Relaxed crystal structures

Li3Fe3SbO8 (C2/m), relaxed in r2SCAN+U:
{"group": "C2/m", "cell": {"a": 10.332, "b": 6.123, "c": 6.046, "beta": 125.42}, "sites": [["Li", "2a", 0, 0, 0], ["Li", "4f", 0.25, 0.25, 0.5], ["Fe", "2d", 0, 0.5, 0.5], ["Fe", "4e", 0.25, 0.25, 0], ["Sb", "2c", 0, 0, 0.5], ["O", "4i", 0.2375, 0, 0.7482], ["O", "4i", 0.2555, 0, 0.2282], ["O", "8j", 0.0065, 0.228, 0.737]]}

LiFePO4 (Pnma), relaxed in r2SCAN+U:
{"group": "Pnma", "cell": {"a": 10.317, "b": 6.009, "c": 4.688}, "sites": [["Li", "4a", 0, 0, 0], ["Fe", "4c", 0.2814, 0.25, 0.9716], ["P", "4c", 0.0937, 0.25, 0.4169], ["O", "4c", 0.0949, 0.25, 0.7419], ["O", "4c", 0.456, 0.25, 0.2102], ["O", "8d", 0.1651, 0.0462, 0.2843]]}

FeB2O3F2 (P2/c), relaxed in r2SCAN+U:
{"group": "P2/c", "cell": {"a": 6.633, "b": 5.263, "c": 4.438, "beta": 91.85}, "sites": [["Fe", "2e", 0, 0.7955, 0.25], ["B", "4g", 0.3034, 0.6187, 0.7739], ["F", "4g", 0.1762, 0.8539, 0.6531], ["O", "4g", 0.2277, 0.5863, 0.0784], ["O", "2f", 0.5, 0.6915, 0.75]]}

FeAlBO4 (Pnma), relaxed in r2SCAN+U:
{"group": "Pnma", "cell": {"a": 10.18, "b": 5.735, "c": 4.32}, "sites": [["Al", "4a", 0, 0, 0], ["Fe", "4c", 0.2771, 0.25, 0.9788], ["B", "4c", 0.0847, 0.25, 0.4092], ["O", "4c", 0.076, 0.25, 0.7395], ["O", "4c", 0.4475, 0.25, 0.2574], ["O", "8d", 0.1452, 0.0407, 0.2656]]}

FeSO4·H2O (C2/c), relaxed in r2SCAN+U:
{"group": "C2/c", "cell": {"a": 6.982, "b": 7.676, "c": 7.762, "beta": 117.87}, "sites": [["Fe", "4b", 0, 0.5, 0], ["S", "4e", 0, 0.1598, 0.25], ["O", "8f", 0.1671, 0.0515, 0.4013], ["O", "8f", 0.1043, 0.2742, 0.1618], ["O", "4e", 0, 0.6424, 0.25], ["H", "8f", 0.1285, 0.7171, 0.2926]]}

MgFe3B8O16 (C2), relaxed in r2SCAN+U:
{"group": "C2", "cell": {"a": 9.425, "b": 5.674, "c": 8.858, "beta": 107.44}, "sites": [["Mg", "2a", 0, 0.843, 0], ["Fe", "2b", 0, 0.8579, 0.5], ["Fe", "4c", -0.0011, 0.1826, 0.2489], ["B", "4c", 0.811, 0.6274, 0.185], ["B", "4c", 0.8121, 0.6264, 0.6854], ["B", "4c", 0.8114, 0.4111, 0.435], ["B", "4c", 0.8111, 0.4106, 0.9353], ["O", "4c", 0.1456, 0.8647, 0.3647], ["O", "4c", 0.1456, 0.8646, 0.8658], ["O", "4c", 0.1467, 0.1724, 0.6154], ["O", "4c", 0.1449, 0.1715, 0.1137], ["O", "4c", 0.8581, 0.6031, 0.3548], ["O", "4c", 0.8598, 0.6036, 0.8555], ["O", "4c", 0.8588, 0.4345, 0.6048], ["O", "4c", 0.8586, 0.4356, 0.1049]]}

MgFe3B8O16 (P-4), relaxed in r2SCAN+U:
{"group": "P-4", "cell": {"a": 6.091, "c": 6.382}, "sites": [["Mg", "1a", 0, 0, 0], ["Fe", "1c", 0.5, 0.5, 0], ["Fe", "2g", 0, 0.5, 0.4877], ["B", "2g", 0, 0.5, 0.0026], ["B", "1b", 0, 0, 0.5], ["B", "1d", 0.5, 0.5, 0.5], ["B", "4h", 0.2518, 0.7529, 0.2494], ["O", "4h", 0.3022, 0.947, 0.121], ["O", "4h", 0.8044, 0.4485, 0.1323], ["O", "4h", 0.8077, 0.9461, 0.6301], ["O", "4h", 0.3022, 0.4492, 0.6279]]}
